Relaxed crystal structures

Ta5B6 (Cmmm), relaxed in r2SCAN+rVV10:
{"group": "Cmmm", "cell": {"a": 3.137, "b": 22.619, "c": 3.282}, "sites": [["Ta", "2a", 0, 0, 0], ["Ta", "4i", 0, 0.3856, 0], ["Ta", "4j", 0, 0.1943, 0.5], ["B", "4i", 0, 0.2734, 0], ["B", "4j", 0, 0.0825, 0.5], ["B", "4j", 0, 0.4604, 0.5]]}

TaBe2 (Fd-3m), relaxed in r2SCAN+rVV10:
{"group": "Fd-3m", "origin": 2, "cell": {"a": 6.498}, "sites": [["Ta", "8a", 0.125, 0.125, 0.125], ["Be", "16d", 0.5, 0.5, 0.5]]}

NbBe2 (Fd-3m), relaxed in r2SCAN+rVV10:
{"group": "Fd-3m", "origin": 2, "cell": {"a": 6.521}, "sites": [["Nb", "8a", 0.125, 0.125, 0.125], ["Be", "16d", 0.5, 0.5, 0.5]]}

TaBe2 (Fd-3m), relaxed in r2SCAN-L:
{"group": "Fd-3m", "origin": 2, "cell": {"a": 6.508}, "sites": [["Ta", "8a", 0.125, 0.125, 0.125], ["Be", "16d", 0.5, 0.5, 0.5]]}

Ta2Ni (I4/mcm), relaxed in r2SCAN+rVV10:
{"group": "I4/mcm", "cell": {"a": 6.171, "c": 4.828}, "sites": [["Ta", "8h", 0.159, 0.659, 0], ["Ni", "4a", 0, 0, 0.25]]}

TaCr2 (Fd-3m), relaxed in r2SCAN+rVV10:
{"group": "Fd-3m", "origin": 2, "cell": {"a": 6.876}, "sites": [["Ta", "8a", 0.125, 0.125, 0.125], ["Cr", "16d", 0.5, 0.5, 0.5]]}

TaMo2 (Fd-3m), relaxed in r2SCAN+rVV10:
{"group": "Fd-3m", "origin": 2, "cell": {"a": 7.39}, "sites": [["Ta", "8a", 0.125, 0.125, 0.125], ["Mo", "16d", 0.5, 0.5, 0.5]]}

Ta3Be2 (P4/mbm), relaxed in r2SCAN+rVV10:
{"group": "P4/mbm", "cell": {"a": 6.479, "c": 3.329}, "sites": [["Ta", "2a", 0, 0, 0], ["Ta", "4h", 0.179, 0.679, 0.5], ["Be", "4g", 0.3859, 0.8859, 0]]}

TaSi2 (P6422), relaxed in r2SCAN+rVV10:
{"group": "P6_422", "cell": {"a": 4.77, "c": 6.548}, "sites": [["Ta", "3c", 0.5, 0, 0], ["Si", "6i", 0.1584, 0.3168, 0]]}

Ta5Si3 (I4/mcm), relaxed in r2SCAN+rVV10:
{"group": "I4/mcm", "cell": {"a": 9.938, "c": 5.08}, "sites": [["Ta", "4b", 0, 0.5, 0.25], ["Ta", "16k", 0.0751, 0.2199, 0], ["Si", "4a", 0, 0, 0.25], ["Si", "8h", 0.1654, 0.6654, 0]]}

TiCr2 (Fd-3m), relaxed in r2SCAN+rVV10:
{"group": "Fd-3m", "origin": 2, "cell": {"a": 6.807}, "sites": [["Ti", "8a", 0.125, 0.125, 0.125], ["Cr", "16d", 0.5, 0.5, 0.5]]}
